Relaxed structures: Pm-3m CuAu3(111) on Pcca BiGaO3(010)

2 cells of CuAu3(111) on 1 of BiGaO3(010), with [10-1] along [100]; the film is strained by +0.9% and −4.3% in the plane and +2.2% along its normal. The learned potential PET-MAD placed the film on the substrate, for up to three pairs of terminations. DFT then relaxed up to 6 Å on each side of the interface, with the rest of the substrate held and the rest of the film rigid, and the same atoms of each slab alone.

The interface (30 Au, 16 Bi, 10 Cu, 16 Ga and 48 O atoms), relaxed in r2SCAN+rVV10:
120
Lattice="5.4134 0 0 0 9.8779 0 0 0 46.08" pbc="T T F"
Bi 4.072 3.825 6.994
Bi 4.05 8.764 6.996
O 3.365 0.683 7.686
O 2.163 4.088 7.69
O 4.756 5.623 7.683
O 0.546 9.03 7.69
O 5.036 2.805 8.641
O 3.084 7.744 8.641
Ga 1.305 3.537 9.18
Ga 1.401 8.476 9.181
Ga 3.898 1.407 9.254
Ga 4.221 6.343 9.255
O 2.5 2.376 10.014
O 0.205 7.316 10.014
O 4.879 0.551 10.557
O 0.538 4.495 10.574
O 3.241 5.491 10.561
O 2.169 9.433 10.575
Bi 1.331 1.16 11.787
Bi 4.071 3.86 11.774
Bi 1.375 6.098 11.786
Bi 4.05 8.799 11.771
O 3.219 0.504 12.968
O 2.194 4.435 12.968
O 4.901 5.443 12.968
O 0.512 9.374 12.968
O 0 2.47 13.635
O 2.707 7.408 13.635
Ga 4.06 1.39 14.353
Ga 1.353 3.549 14.353
Ga 4.06 6.329 14.353
Ga 1.353 8.488 14.353
O 2.707 2.47 15.07
O 0 7.408 15.07
O 4.901 0.504 15.737
O 0.512 4.435 15.737
O 3.219 5.443 15.737
O 2.194 9.374 15.737
Bi 1.353 1.125 16.924
Bi 4.06 3.814 16.924
Bi 1.353 6.064 16.924
Bi 4.06 8.753 16.924
O 3.219 0.504 18.111
O 2.194 4.435 18.111
O 4.901 5.443 18.111
O 0.512 9.374 18.111
O 0 2.47 18.778
O 2.707 7.408 18.778
Ga 4.06 1.39 19.496
Ga 1.353 3.549 19.496
Ga 4.06 6.329 19.496
Ga 1.353 8.488 19.496
O 2.707 2.47 20.214
O 0 7.408 20.214
O 4.901 0.504 20.88
O 0.512 4.435 20.88
O 3.219 5.443 20.88
O 2.194 9.374 20.88
Bi 1.366 1.086 22.072
Bi 4.038 3.787 22.056
Bi 1.341 6.025 22.072
Bi 4.082 8.726 22.056
O 3.222 0.415 23.296
O 2.189 4.423 23.295
O 4.898 5.354 23.295
O 0.517 9.362 23.295
O 5.242 2.529 23.817
O 2.878 7.468 23.817
Ga 1.192 3.549 24.567
Ga 1.514 8.488 24.567
Ga 4.03 1.395 24.653
Ga 4.09 6.335 24.653
O 2.373 2.183 25.176
O 0.333 7.123 25.176
O 0.634 4.26 26.136
O 2.072 9.199 26.136
O 4.866 0.844 26.163
O 3.253 5.783 26.163
Bi 1.387 1.131 26.811
Bi 1.319 6.071 26.811
Au 4.068 4.379 29.493
Au 4.052 9.318 29.494
Au 5.366 1.935 29.565
Au 1.344 4.341 29.575
Au 2.755 6.874 29.565
Au 1.363 9.28 29.575
Cu 2.687 1.91 29.736
Cu 0.02 6.849 29.736
Au 4.047 1.025 31.938
Cu 0.003 3.51 31.93
Au 2.714 3.526 31.95
Au 4.074 5.964 31.938
Cu 2.704 8.449 31.93
Au 5.406 8.465 31.95
Au 1.336 1.047 31.952
Au 1.371 5.986 31.952
Cu 0 0.174 34.279
Au 2.707 0.174 34.279
Au 1.353 2.643 34.279
Au 4.06 2.643 34.279
Au 0 5.113 34.279
Cu 2.707 5.113 34.279
Au 1.353 7.582 34.279
Au 4.06 7.582 34.279
Au 5.41 1.78 36.633
Au 1.357 4.265 36.633
Au 4.056 4.265 36.632
Au 2.704 6.719 36.633
Au 1.349 9.204 36.632
Au 4.064 9.204 36.633
Cu 2.703 1.791 36.658
Cu 5.41 6.73 36.658
Cu 0.003 3.406 38.863
Cu 2.709 8.345 38.863
Au 1.362 0.943 39.08
Au 4.053 0.936 39.083
Au 2.71 3.383 39.071
Au 1.347 5.875 39.083
Au 4.069 5.882 39.08
Au 0.003 8.322 39.071

The strained slab of Pm-3m CuAu3(111) alone (30 Au and 10 Cu atoms), relaxed in r2SCAN+rVV10:
40
Lattice="5.4134 0 0 0 9.8779 0 0 0 23.04" pbc="T T F"
Au 5.41 1.952 6.784
Au 1.344 4.386 6.776
Au 4.072 4.391 6.779
Au 2.703 6.891 6.783
Au 1.36 9.327 6.777
Au 4.045 9.328 6.777
Cu 2.704 1.928 6.973
Cu 5.41 6.87 6.973
Au 1.347 1.053 9.186
Au 4.061 1.053 9.186
Au 2.704 3.541 9.19
Cu 5.41 3.526 9.173
Au 1.353 5.992 9.185
Au 4.052 5.993 9.187
Cu 2.702 8.465 9.175
Au 5.41 8.48 9.19
Au 2.705 0.192 11.518
Cu 5.412 0.192 11.518
Au 1.352 2.662 11.518
Au 4.058 2.662 11.518
Cu 2.705 5.131 11.518
Au 5.412 5.131 11.518
Au 1.352 7.601 11.518
Au 4.058 7.601 11.518
Cu 2.701 1.81 13.898
Au 5.409 1.799 13.872
Au 1.355 4.284 13.872
Au 4.054 4.284 13.871
Au 2.702 6.738 13.872
Cu 5.408 6.749 13.898
Au 1.348 9.223 13.871
Au 4.062 9.223 13.872
Cu 0.001 3.425 16.102
Cu 2.708 8.364 16.102
Au 1.361 0.962 16.319
Au 4.052 0.955 16.322
Au 2.708 3.401 16.31
Au 1.345 5.894 16.322
Au 4.067 5.901 16.319
Au 0.002 8.34 16.31
